Relaxed surfaces of Co2Si3 (P63/mmc)

Miller indices refer to the conventional cell with roughly a = 3.6 Å, c = 11.2 Å. A slab's termination, or an adsorbate's site, needn't be the most stable one. Unless it was free, the lattice is the bulk crystal's, which may come from another functional.

A (10-10) slab (16 Co and 24 Si atoms), relaxed in r2SCAN with the first 18 atoms held:
40
Lattice="3.5692 0 0 0 11.3541 0 0 0 26.3841" pbc="T T F"
Co 0 1.635 11.131
Co 0 4.042 11.131
Si 0 6.367 11.131
Si 0 10.664 11.131
Si 1.785 0.69 12.162
Si 1.785 4.987 12.162
Co 1.785 7.313 12.162
Co 1.785 9.719 12.162
Si 0 2.839 13.192
Si 0 8.516 13.192
Co 1.785 1.635 14.222
Co 1.785 4.042 14.222
Si 1.785 6.367 14.222
Si 1.785 10.664 14.222
Si 0 0.69 15.253
Si 0 4.987 15.253
Co 0 7.313 15.253
Co 0 9.719 15.253
Si 0 2.839 7.467
Co 1.785 1.622 8.021
Co 1.785 4.055 8.021
Si 1.785 6.321 8.091
Si 1.785 10.71 8.091
Si 0 0.698 9.067
Si 0 4.979 9.067
Co 0 7.3 9.095
Co 0 9.732 9.095
Si 1.785 2.839 10.062
Si 1.785 8.516 10.086
Si 1.785 2.839 16.298
Si 1.785 8.516 16.322
Co 0 1.622 17.289
Co 0 4.055 17.289
Si 0 6.376 17.318
Si 0 10.656 17.318
Si 1.785 0.644 18.294
Si 1.785 5.033 18.294
Co 1.785 7.299 18.363
Co 1.785 9.732 18.363
Si 0 8.516 18.917

A (10-10) slab (16 Co and 24 Si atoms), relaxed in r2SCAN with the first 14 atoms held:
40
Lattice="3.5692 0 0 0 11.3541 0 0 0 25.3538" pbc="T T F"
Co 0 1.635 11.131
Co 0 4.042 11.131
Si 0 6.367 11.131
Si 0 10.664 11.131
Si 1.785 0.69 12.162
Si 1.785 4.987 12.162
Co 1.785 7.313 12.162
Co 1.785 9.719 12.162
Si 0 2.839 13.192
Si 0 8.516 13.192
Co 1.785 1.635 14.222
Co 1.785 4.042 14.222
Si 1.785 6.367 14.222
Si 1.785 10.664 14.222
Si 0 8.516 7.157
Si 0 2.839 7.485
Co 1.785 1.594 7.997
Co 1.785 4.083 7.997
Si 1.785 6.374 7.999
Si 1.785 10.657 7.999
Si 0 0.672 9.057
Si 0 5.005 9.057
Co 0 7.306 9.077
Co 0 9.726 9.077
Si 1.785 2.839 10.046
Si 1.785 8.516 10.093
Co 0 7.319 15.226
Co 0 9.712 15.226
Si 0 0.684 15.266
Si 0 4.993 15.266
Si 1.785 2.839 16.303
Si 1.785 8.516 16.303
Co 0 1.59 17.313
Co 0 4.087 17.313
Si 0 6.458 17.322
Si 0 10.573 17.322
Si 1.785 0.634 18.26
Si 1.785 5.043 18.26
Co 1.785 7.331 18.28
Co 1.785 9.7 18.28

A (0001) slab (4 Co and 6 Si atoms), relaxed in r2SCAN:
10
Lattice="3.5692 0 0 -1.7846 3.091 0 0 0 23.9938" pbc="T T F"
Si 0 2.061 7.199
Co 1.785 1.03 7.973
Si 0 0 9.151
Co 1.785 1.03 10.367
Si 0 2.061 11.307
Si 1.785 1.03 12.687
Co 0 2.061 13.627
Si 0 0 14.843
Co 0 2.061 16.021
Si 1.785 1.03 16.795

A (10-12) slab (32 Co and 48 Si atoms), relaxed in r2SCAN with the first 32 atoms held:
80
Lattice="7.1384 0 0 0 12.928 0 0 0 24.8789" pbc="T T F"
Co 1.785 6.072 10.875
Co 5.354 6.072 10.875
Si 1.785 2.143 11.082
Si 5.354 2.143 11.082
Si 0 4.523 11.205
Si 3.569 4.523 11.205
Si 1.785 10.987 11.205
Si 5.354 10.987 11.205
Si 0 0.438 11.327
Si 3.569 0.438 11.327
Co 0 9.437 11.535
Co 3.569 9.437 11.535
Si 1.785 8.114 11.987
Si 5.354 8.114 11.987
Co 0 2.481 12.439
Co 3.569 2.481 12.439
Co 0 11.551 12.685
Co 3.569 11.551 12.685
Si 1.785 5.917 13.137
Si 5.354 5.917 13.137
Co 0 4.594 13.59
Co 3.569 4.594 13.59
Si 0 0.665 13.797
Si 3.569 0.665 13.797
Si 1.785 3.045 13.92
Si 5.354 3.045 13.92
Si 0 9.509 13.92
Si 3.569 9.509 13.92
Si 1.785 11.888 14.042
Si 5.354 11.888 14.042
Co 1.785 7.959 14.249
Co 5.354 7.959 14.249
Co 3.569 1.575 7.346
Si 1.784 8.963 7.693
Si 5.355 8.963 7.693
Co 0 1.192 7.919
Co 3.569 7.585 8.059
Co 0 7.696 8.094
Si 3.569 3.71 8.279
Si 0 3.452 8.356
Si 1.891 1.992 8.635
Si 5.247 1.992 8.635
Si 2.014 6.117 8.553
Si 5.124 6.117 8.553
Si 0 12.008 8.569
Si 3.569 12.683 8.734
Co 1.95 10.916 8.833
Co 5.189 10.916 8.833
Co 0 5.517 9.143
Si 3.569 9.489 9.276
Si 0 9.68 9.256
Co 1.845 3.976 9.684
Co 5.294 3.976 9.684
Co 1.636 0.15 9.868
Co 5.503 0.15 9.868
Si 3.569 7.336 10.384
Si 0 7.464 10.399
Si 0 6.709 14.786
Si 3.569 6.682 14.776
Co 1.829 0.918 15.319
Co 5.31 0.918 15.319
Co 1.788 10.001 15.429
Co 5.351 10.001 15.429
Si 0 4.536 15.877
Si 3.569 4.481 15.885
Si 0 1.799 16.168
Co 1.741 3.211 16.229
Co 5.398 3.211 16.229
Si 3.569 1.969 16.343
Si 1.797 7.84 16.476
Si 5.342 7.84 16.476
Si 3.569 10.636 16.53
Si 1.57 11.985 16.56
Si 5.568 11.985 16.56
Si 0 10.099 16.696
Co 0 6.483 17.09
Co 3.569 6.462 17.078
Co 3.569 12.799 17.081
Si 1.782 5.126 17.434
Si 5.357 5.126 17.434

A (10-11) slab (32 Co and 48 Si atoms), relaxed in r2SCAN with the first 30 atoms held:
80
Lattice="7.1384 0 0 1.7846 11.7674 0 0 0 25.95" pbc="T T F"
Co 3.569 11.451 11.1
Co 7.138 11.451 11.1
Co 1.785 8.024 11.235
Co 5.354 8.024 11.235
Co 1.785 2.005 11.732
Co 5.354 2.005 11.732
Si 1.785 10.268 11.846
Si 5.354 10.268 11.846
Si 3.569 6.593 11.914
Si 7.138 6.593 11.914
Si 1.785 4.249 12.343
Si 5.354 4.249 12.343
Si 3.569 2.647 12.975
Si 7.138 2.647 12.975
Si 1.785 0.303 13.405
Si 5.354 0.303 13.405
Si 1.785 8.395 13.472
Si 5.354 8.395 13.472
Co 3.569 4.891 13.586
Co 7.138 4.891 13.586
Co 1.785 10.639 14.083
Co 5.354 10.639 14.083
Co 3.569 7.212 14.218
Co 7.138 7.212 14.218
Co 3.569 1.193 14.715
Co 7.138 1.193 14.715
Si 3.569 9.456 14.829
Si 7.138 9.456 14.829
Si 1.785 5.781 14.896
Si 5.354 5.781 14.896
Si 5.359 10.19 7.435
Si 1.765 4.451 7.641
Si 1.756 1.744 7.747
Si 1.78 9.901 7.666
Si 5.38 1.874 7.847
Co 3.138 6.325 7.826
Co 7.561 6.332 7.823
Co 3.595 0.568 8.072
Co 7.122 0.426 8.233
Co 3.803 8.798 8.311
Co 6.893 8.786 8.324
Co 3.49 2.992 8.541
Co 7.203 2.955 8.561
Si 5.347 6.963 8.621
Si 3.63 11.089 8.863
Si 7.079 11.07 8.875
Si 1.782 7.701 8.962
Si 7.075 5.056 9.448
Si 3.636 5.073 9.463
Si 1.793 3.414 10.043
Si 5.348 3.4 9.956
Si 3.565 1.203 10.358
Si 7.14 1.298 10.396
Si 3.57 9.21 10.503
Si 7.137 9.205 10.512
Co 1.782 5.689 10.573
Co 5.362 5.673 10.686
Si 3.571 3.402 15.316
Si 7.137 3.435 15.35
Si 1.794 1.742 15.987
Si 5.342 1.733 15.991
Si 5.335 11.481 16.326
Si 7.07 7.624 16.416
Si 1.772 11.095 16.43
Si 3.616 7.519 16.451
Co 5.267 3.946 16.746
Co 1.884 3.969 16.75
Co 1.679 6.431 17.134
Co 3.7 9.731 17.09
Co 6.972 9.789 17.078
Co 5.474 6.317 17.269
Si 7.154 4.765 17.524
Si 3.556 5.261 17.513
Si 1.766 8.694 17.641
Co 1.711 0.31 17.721
Co 5.39 0.318 17.735
Si 5.354 8.42 17.962
Si 1.269 2.41 18.267
Si 5.89 2.392 18.266
Si 5.332 10.846 18.584

A (11-23) slab (28 Co and 42 Si atoms), relaxed in r2SCAN with the first 28 atoms held:
70
Lattice="6.1821 0 0 3.091 12.5531 0 0 0 25.1" pbc="T T F"
Si 4.121 10.894 10.423
Si 3.091 6.941 10.532
Si 4.121 2.988 10.642
Co 8.243 11.749 10.826
Co 7.212 8.029 11.045
Si 2.061 4.237 11.23
Si 3.091 0.284 11.339
Si 5.152 8.884 11.449
Co 4.121 5.092 11.633
Co 5.152 1.372 11.852
Si 7.212 10.133 12.037
Si 6.182 6.18 12.146
Si 1.03 2.227 12.256
Co 5.152 10.988 12.44
Co 4.121 7.268 12.66
Si 5.152 3.476 12.844
Si 3.091 12.076 12.954
Si 2.061 8.123 13.063
Co 7.212 4.331 13.248
Co 2.061 0.611 13.467
Si 4.121 9.372 13.651
Si 3.091 5.419 13.761
Si 4.121 1.466 13.87
Co 8.243 10.227 14.055
Co 7.212 6.507 14.274
Si 2.061 2.715 14.459
Si 6.182 11.315 14.568
Si 5.152 7.362 14.677
Co 1.955 3.694 6.945
Si 3.971 4.455 7.471
Si 5.827 0.564 7.766
Si 1.871 5.707 7.775
Si 2.455 8.202 7.943
Si 2.8 2.038 8.076
Si 4.984 10.612 8.149
Co 3.857 6.51 8.45
Co 6.775 9.27 8.357
Co 5.159 2.869 8.462
Si 7.187 11.523 8.611
Si 5.961 7.309 8.923
Co 1.857 0.066 8.969
Si 1.004 3.699 8.965
Co 4.249 8.847 9.275
Co 4.132 0.996 9.528
Si 5.132 4.989 9.586
Co 7.267 5.798 9.936
Si 8.306 9.667 9.897
Si 6.342 1.178 9.984
Co 2.093 2.164 10.289
Co 4.089 3.538 14.811
Si 6.022 4.525 15.116
Si 7.149 8.589 15.203
Co 8.188 12.458 15.164
Si 1.05 0.714 15.514
Co 2.05 4.707 15.572
Co 5.024 9.409 15.825
Si 5.178 2.004 16.135
Co 4.325 5.637 16.131
Si 3.312 10.947 16.177
Si 2.086 6.733 16.489
Co 1.023 2.834 16.638
Co 2.498 8.986 16.743
Co 5.416 11.746 16.651
Si 3.383 3.665 17.024
Si 4.289 7.644 16.951
Si 6.818 10.054 17.157
Si 6.537 5.139 17.334
Si 7.402 12.549 17.325
Si 2.211 1.248 17.629
Co 4.227 2.009 18.155

A (20-21) slab (28 Co and 42 Si atoms), relaxed in r2SCAN with the first 29 atoms held:
70
Lattice="3.5692 0 0 1.7846 22.9177 0 0 0 25.8537" pbc="T T F"
Si 3.569 10.011 10.966
Si 1.785 4.247 11.221
Si 1.785 19.271 11.187
Co 3.569 12.315 11.28
Co 1.785 6.551 11.535
Co 3.569 14.699 11.604
Co 1.785 8.935 11.859
Si 3.569 17.004 11.918
Si 3.569 1.979 11.952
Si 1.785 11.239 12.173
Si 3.569 21.261 12.497
Si 3.569 7.604 12.718
Co 1.785 0.648 12.811
Si 1.785 15.497 12.753
Co 1.785 3.032 13.136
Co 1.785 17.801 13.066
Si 1.785 5.336 13.449
Co 1.785 20.185 13.391
Si 3.569 13.229 13.484
Si 1.785 22.49 13.704
Si 1.785 9.594 14.029
Si 3.569 18.854 14.249
Si 3.569 3.83 14.284
Co 1.785 11.898 14.342
Co 3.569 6.134 14.598
Co 1.785 14.282 14.667
Co 3.569 8.518 14.922
Si 1.785 1.562 15.015
Si 1.785 16.587 14.981
Co 1.785 3.766 7.139
Si 1.785 6.031 7.355
Si 3.569 13.976 7.823
Si 1.785 10.415 7.986
Si 3.569 4.551 8.17
Co 1.785 12.69 8.208
Co 3.569 6.871 8.417
Co 1.785 15.12 8.523
Co 3.569 9.315 8.851
Si 1.785 17.363 8.912
Si 1.785 2.539 9.046
Si 3.569 11.638 9.109
Si 1.785 21.738 9.542
Si 1.785 7.912 9.606
Co 3.569 1.098 9.732
Si 3.569 15.897 9.684
Co 3.569 18.2 10.05
Co 3.569 3.469 10.146
Si 3.569 5.781 10.373
Si 1.785 13.653 10.379
Co 3.569 20.629 10.371
Si 1.785 0.058 10.625
Si 3.569 10.911 15.298
Si 1.785 20.835 15.562
Co 3.569 0.227 15.836
Si 1.785 7.064 15.77
Si 3.569 15.1 15.803
Co 3.569 17.344 16.14
Co 3.569 2.64 16.169
Co 3.569 19.766 16.448
Si 3.569 4.94 16.522
Si 1.785 12.646 16.451
Si 3.569 22.032 16.7
Si 1.785 18.487 16.847
Si 3.569 9.26 17.108
Si 1.785 3.472 17.301
Co 3.569 11.534 17.511
Co 1.785 5.711 17.7
Co 1.785 8.142 17.863
Si 3.569 6.9 18.339
Si 1.785 10.37 18.33
